Relaxed structures from a DFT study of cyclo[C(CH2CH3)(Si)CHCHCHCH] adsorbed on Ni-terminated δ-Ni2Si(100) (axes b < a < c)

They can include metastable forms and reference structures, such as a clean host or a free molecule. Learned potentials proposed many of the starting structures, and made any amorphous part.

A slab (C7H9Ni48Si25), relaxed in rev-vdW-DF2 with the first 32 atoms held:
89
Lattice="10.2355 0 0 -0.551 10.2207 0 0 0 25" pbc="T T F"
Ni 0.311 1.679 6
Ni 7.85 4.234 6
Ni 5.154 6.789 6
Ni 2.457 9.344 6
Ni 4.737 0.949 6.646
Ni 2.041 3.504 6.646
Ni 9.58 6.059 6.646
Ni 6.883 8.614 6.646
Si 9.008 0.055 6.872
Si 6.311 2.61 6.872
Si 3.615 5.165 6.872
Si 0.918 7.72 6.872
Si 2.542 1.332 7.232
Si -0.155 3.887 7.232
Si 7.384 6.443 7.232
Si 4.687 8.998 7.232
Ni 8.507 2.226 7.459
Ni 5.81 4.782 7.459
Ni 3.114 7.337 7.459
Ni 0.417 9.892 7.459
Ni 6.777 0.401 8.104
Ni 4.081 2.956 8.104
Ni 1.384 5.511 8.104
Ni 8.923 8.067 8.104
Ni 0.762 2.154 8.508
Ni 8.3 4.709 8.508
Ni 5.604 7.264 8.508
Ni 2.907 9.819 8.508
Ni 9.268 0.329 9.154
Ni 6.571 2.884 9.154
Ni 3.874 5.439 9.154
Ni 1.178 7.994 9.154
Si 2.32 3.77 9.333
Si 9.837 6.331 9.284
Si 7.133 8.907 9.332
Si 5.004 1.231 9.391
Si 8.738 2.453 9.784
Si 6.023 5.026 9.783
Si 3.339 7.574 9.793
Si 0.642 10.13 9.793
Ni 2.783 1.58 9.941
Ni 0.097 4.121 9.876
Ni 7.604 6.707 9.877
Ni 4.921 9.251 9.941
Ni 7.222 0.879 10.575
Ni 4.539 3.428 10.581
Ni 1.804 5.923 10.586
Ni 9.311 8.509 10.584
Ni 7.863 4.253 10.926
Ni 2.493 9.382 11.049
Ni 0.301 1.686 11.075
Ni 5.161 6.776 11.077
Ni 9.503 5.979 11.467
Ni 4.708 0.919 11.625
Ni 2.052 3.494 11.562
Ni 6.872 8.624 11.561
Si 0.835 7.633 12.048
Si -0.094 3.813 12.165
Si 7.305 6.499 12.166
Si 2.5 1.318 12.265
Si 3.544 5.1 12.306
Ni 3.06 7.308 12.261
Si 4.675 8.955 12.264
Ni 0.391 9.838 12.259
Si 8.396 10.203 12.3
Ni 8.452 2.25 12.36
Ni 5.834 4.731 12.381
Si 6.179 2.473 12.493
Ni 6.747 0.324 12.945
Ni 4.003 2.921 12.951
Ni 1.232 5.515 13.001
Ni 8.933 7.918 12.994
Si 7.898 4.286 13.306
C 0.103 5.125 14.73
C 8.597 6.765 14.718
C 8.815 5.251 14.777
C 0.687 6.412 14.825
C -0.391 7.428 14.821
H 0.582 4.225 15.124
H 7.666 7.176 15.116
H 1.665 6.62 15.262
H -0.247 8.415 15.262
H 7.895 2.636 15.598
C 8.26 4.728 16.13
H 7.19 4.993 16.181
H 9.48 2.919 16.341
C 8.425 3.227 16.363
H 8.763 5.291 16.938
H 8.016 2.946 17.344

A slab (C7H9Ni48Si25), relaxed in rev-vdW-DF2 with the first 32 atoms held:
89
Lattice="10.2355 0 0 -0.551 10.2207 0 0 0 25" pbc="T T F"
Ni 0.311 1.679 6
Ni 7.85 4.234 6
Ni 5.154 6.789 6
Ni 2.457 9.344 6
Ni 4.737 0.949 6.646
Ni 2.041 3.504 6.646
Ni 9.58 6.059 6.646
Ni 6.883 8.614 6.646
Si 9.008 0.055 6.872
Si 6.311 2.61 6.872
Si 3.615 5.165 6.872
Si 0.918 7.72 6.872
Si 2.542 1.332 7.232
Si -0.155 3.887 7.232
Si 7.384 6.443 7.232
Si 4.687 8.998 7.232
Ni 8.507 2.226 7.459
Ni 5.81 4.782 7.459
Ni 3.114 7.337 7.459
Ni 0.417 9.892 7.459
Ni 6.777 0.401 8.104
Ni 4.081 2.956 8.104
Ni 1.384 5.511 8.104
Ni 8.923 8.067 8.104
Ni 0.762 2.154 8.508
Ni 8.3 4.709 8.508
Ni 5.604 7.264 8.508
Ni 2.907 9.819 8.508
Ni 9.268 0.329 9.154
Ni 6.571 2.884 9.154
Ni 3.874 5.439 9.154
Ni 1.178 7.994 9.154
Si 4.987 1.242 9.332
Si 9.858 6.325 9.332
Si 7.14 8.886 9.282
Si 2.308 3.786 9.393
Si 8.732 2.465 9.793
Si 6.042 5.008 9.784
Si 3.327 7.58 9.784
Si 0.643 10.13 9.793
Ni 2.776 1.586 9.941
Ni 0.086 4.135 9.941
Ni 7.637 6.676 9.875
Ni 4.907 9.262 9.876
Ni 7.165 0.842 10.585
Ni 4.526 3.436 10.578
Ni 1.84 5.982 10.578
Ni 9.343 8.478 10.585
Ni 5.17 6.806 10.925
Ni 0.349 1.718 11.049
Ni 7.837 4.24 11.076
Ni 2.465 9.332 11.076
Ni 6.808 8.535 11.465
Ni 4.727 0.959 11.561
Ni 2.014 3.476 11.626
Ni 9.591 6.048 11.56
Si 8.374 10.187 12.05
Si 7.445 6.367 12.164
Si 4.609 9.055 12.165
Si 2.53 1.29 12.264
Ni 8.482 2.171 12.26
Si 6.251 2.536 12.303
Si -0.196 3.873 12.264
Si 0.848 7.655 12.302
Ni 0.364 9.863 12.259
Ni 5.756 4.803 12.372
Ni 3.139 7.283 12.372
Si 3.483 5.026 12.509
Ni 4.051 2.876 12.95
Ni 1.306 5.478 12.949
Ni 6.788 0.25 12.998
Ni 8.773 8.067 12.997
Si 5.203 6.84 13.301
C 7.639 7.67 14.726
C 5.904 9.316 14.727
C 6.117 7.803 14.771
C 8.23 8.953 14.822
C 7.155 9.974 14.822
H 8.105 6.763 15.12
H 4.975 9.735 15.122
H 7.857 0.741 15.261
H 9.209 9.155 15.261
H 5.73 6.109 16.067
C 5.544 7.198 16.083
H 4.446 7.324 16.067
H 7.199 7.66 17.438
C 6.11 7.797 17.372
H 5.904 8.875 17.442
H 5.657 7.31 18.247

A slab (C7H9Ni48Si25), relaxed in rev-vdW-DF2 with the first 32 atoms held:
89
Lattice="10.2355 0 0 -0.551 10.2207 0 0 0 25" pbc="T T F"
Ni 0.311 1.679 6
Ni 7.85 4.234 6
Ni 5.154 6.789 6
Ni 2.457 9.344 6
Ni 4.737 0.949 6.646
Ni 2.041 3.504 6.646
Ni 9.58 6.059 6.646
Ni 6.883 8.614 6.646
Si 9.008 0.055 6.872
Si 6.311 2.61 6.872
Si 3.615 5.165 6.872
Si 0.918 7.72 6.872
Si 2.542 1.332 7.232
Si -0.155 3.887 7.232
Si 7.384 6.443 7.232
Si 4.687 8.998 7.232
Ni 8.507 2.226 7.459
Ni 5.81 4.782 7.459
Ni 3.114 7.337 7.459
Ni 0.417 9.892 7.459
Ni 6.777 0.401 8.104
Ni 4.081 2.956 8.104
Ni 1.384 5.511 8.104
Ni 8.923 8.067 8.104
Ni 0.762 2.154 8.508
Ni 8.3 4.709 8.508
Ni 5.604 7.264 8.508
Ni 2.907 9.819 8.508
Ni 9.268 0.329 9.154
Ni 6.571 2.884 9.154
Ni 3.874 5.439 9.154
Ni 1.178 7.994 9.154
Si 7.124 8.868 9.198
Si 4.976 1.242 9.38
Si 2.301 3.779 9.377
Si 9.859 6.314 9.381
Si 8.73 2.489 9.763
Si 6.043 5.016 9.802
Si 3.334 7.582 9.802
Si 0.667 10.129 9.764
Ni 7.635 6.68 9.88
Ni 4.911 9.261 9.879
Ni 2.774 1.587 9.976
Ni 0.086 4.133 9.977
Ni 4.495 3.412 10.547
Ni 1.817 5.95 10.548
Ni 7.111 0.942 10.603
Ni 9.446 8.429 10.604
Ni 0.363 1.732 10.938
Ni 7.908 4.246 11.059
Ni 5.149 6.786 11.09
Ni 2.467 9.404 11.058
Ni 6.826 8.555 11.382
Ni 4.751 0.908 11.643
Ni 2.03 3.493 11.616
Ni 9.537 6.071 11.644
Si 8.387 10.201 11.634
Si 7.355 6.449 12.187
Si 4.694 8.969 12.186
Si 2.556 1.335 12.333
Ni 8.555 2.196 12.329
Si -0.154 3.901 12.332
Ni 5.816 4.723 12.257
Si 3.574 5.123 12.315
Ni 3.053 7.34 12.257
Ni 0.388 9.937 12.335
Si 6.278 2.487 12.351
Si 0.795 7.679 12.355
Ni 4.075 2.94 12.917
Ni 1.367 5.504 12.918
Ni 6.988 0.202 13.023
Ni 8.712 8.27 13.025
Si 9.84 0.929 13.671
C 7.527 8.221 14.797
C 6.449 9.237 14.794
H 7.33 7.167 14.991
H 5.408 8.977 14.986
C 7.572 0.277 15.055
C 8.748 8.871 15.059
C 9.06 0.127 15.28
H 7.025 1.145 15.424
H 9.65 8.387 15.436
H 10.038 2.718 15.937
C 9.603 0.684 16.6
H 0.427 0.391 16.686
C 9.477 2.2 16.733
H 8.43 2.532 16.666
H 9.07 0.184 17.431
H 9.875 2.541 17.699
